Relaxed crystal structures

PbNiMnO6 (P312), relaxed in r2SCAN+U:
{"group": "P312", "cell": {"a": 4.884, "c": 4.587}, "sites": [["Pb", "1a", 0, 0, 0], ["Mn", "1d", "1/3", "2/3", 0.5], ["Ni", "1f", "2/3", "1/3", 0.5], ["O", "6l", 0.3701, 0.0032, 0.2741]]}

KCuMn2O6 (P-31m), relaxed in r2SCAN+U:
{"group": "P-31m", "cell": {"a": 4.97, "c": 6.393}, "sites": [["Cu", "1a", 0, 0, 0], ["Mn", "2c", "1/3", "2/3", 0], ["K", "1b", 0, 0, 0.5], ["O", "6k", 0.3445, 0, 0.1546]]}

KCu2MnO6 (R-3), relaxed in r2SCAN+U:
{"group": "R-3", "cell": {"a": 4.974, "c": 19.28}, "sites": [["Mn", "3a", 0, 0, 0], ["Cu", "6c", 0, 0, 0.3313], ["K", "3b", 0, 0, 0.5], ["O", "18f", 0.3235, -0.0044, 0.0513]]}

BaCu2MnO6 (R-3), relaxed in r2SCAN+U:
{"group": "R-3", "cell": {"a": 5.022, "c": 18.681}, "sites": [["Mn", "3a", 0, 0, 0], ["Cu", "6c", 0, 0, 0.3293], ["Ba", "3b", 0, 0, 0.5], ["O", "18f", 0.3177, -0.0059, 0.0546]]}

BiCuMnO6 (P312), relaxed in r2SCAN:
{"group": "P312", "cell": {"a": 4.963, "c": 4.506}, "sites": [["Bi", "1a", 0, 0, 0], ["Mn", "1d", "1/3", "2/3", 0.5], ["Cu", "1f", "2/3", "1/3", 0.5], ["O", "6l", 0.3546, -0.0093, 0.2674]]}

NaNi2MnO6 (C2), relaxed in r2SCAN+U:
{"group": "C2", "cell": {"a": 4.851, "b": 8.54, "c": 5.812, "beta": 104.14}, "sites": [["Mn", "2a", 0, 0.5, 0], ["Ni", "2a", 0, 0.1704, 0], ["Ni", "2a", 0, 0.8362, 0], ["Na", "2b", 0, 0.0018, 0.5], ["O", "4c", 0.7197, 0.4933, 0.1757], ["O", "4c", 0.7203, 0.1704, 0.1686], ["O", "4c", 0.7301, 0.8441, 0.1791]]}

NaNi2MnO6 (C2), relaxed in r2SCAN:
{"group": "C2", "cell": {"a": 4.84, "b": 8.519, "c": 5.808, "beta": 104.24}, "sites": [["Na", "2a", 0, 0, 0], ["Ni", "2b", 0, 0.1669, 0.5], ["Ni", "2b", 0, 0.8324, 0.5], ["Mn", "2b", 0, 0.4962, 0.5], ["O", "4c", 0.2201, 0.9909, 0.6749], ["O", "4c", 0.2214, 0.6666, 0.6682], ["O", "4c", 0.2297, 0.3403, 0.679]]}

NaNi2MnO6 (C2221), relaxed in r2SCAN+U:
{"group": "C222_1", "cell": {"a": 4.849, "b": 8.538, "c": 11.322}, "sites": [["Na", "4a", 0.1454, 0, 0], ["Ni", "4b", 0, 0.1689, 0.25], ["Ni", "4b", 0, 0.8347, 0.25], ["Mn", "4b", 0, 0.4986, 0.25], ["O", "8c", 0.1683, 0.0082, 0.6625], ["O", "8c", 0.171, 0.331, 0.6661], ["O", "8c", 0.1777, 0.3427, 0.3392]]}

NaNi2MnO6 (R3), relaxed in r2SCAN+U:
{"group": "R3", "cell": {"a": 4.931, "c": 13.795}, "sites": [["Na", "3a", 0, 0, 0.352], ["Ni", "3a", 0, 0, 0.6305], ["Mn", "3a", 0, 0, 0.1457], ["Ni", "3a", 0, 0, 0.8243], ["O", "9b", 0.3226, 0.0047, 0.2253], ["O", "9b", -0.3139, -0.061, 0.7401]]}
